Relaxed surfaces of TiN (Fm-3m)

Miller indices refer to the conventional cell with roughly a = 4.2 Å. A slab's termination, or an adsorbate's site, needn't be the most stable one. Unless it was free, the lattice is the bulk crystal's, which may come from another functional.

A (100) slab with F added as an adsorbate (FN25Ti25), relaxed in r2SCAN with the first 30 atoms held:
51
Lattice="2.9928 5.9855 0 -5.9855 2.9928 0 0 0 23.1648" pbc="T T F"
N -1.496 1.496 6.045
N -4.489 4.489 6.045
N -1.496 4.489 6.045
N 1.496 4.489 6.045
N -1.496 7.482 6.045
Ti 0 0 6.214
Ti -2.993 2.993 6.214
Ti 0 2.993 6.214
Ti -2.993 5.986 6.214
Ti 0 5.986 6.214
N 0 0 8.217
Ti -1.496 1.496 8.21
N -2.993 2.993 8.217
N 0 2.993 8.217
Ti -4.489 4.489 8.21
Ti -1.496 4.489 8.21
Ti 1.496 4.489 8.21
N -2.993 5.986 8.217
N 0 5.986 8.217
Ti -1.496 7.482 8.21
Ti 0 0 10.332
N -1.496 1.496 10.332
Ti -2.993 2.993 10.332
Ti 0 2.993 10.332
N -4.489 4.489 10.332
N -1.496 4.489 10.332
N 1.496 4.489 10.332
Ti -2.993 5.986 10.332
Ti 0 5.986 10.332
N -1.496 7.482 10.332
Ti -1.496 4.489 12.449
N 0 0 12.474
Ti -1.481 1.473 12.451
N -2.987 2.991 12.45
N 0.002 2.998 12.45
Ti -4.512 4.474 12.451
Ti 1.52 4.505 12.451
N -2.995 5.98 12.45
N -0.005 5.987 12.45
Ti -1.512 7.505 12.451
Ti -3.011 2.998 14.449
Ti -0.005 2.975 14.449
Ti -2.987 6.003 14.449
Ti 0.018 5.98 14.449
N -1.508 1.506 14.58
N -4.48 4.5 14.58
N -1.496 4.489 14.596
N 1.487 4.478 14.58
N -1.485 7.473 14.58
Ti 0 0 14.771
F 0 0 16.581
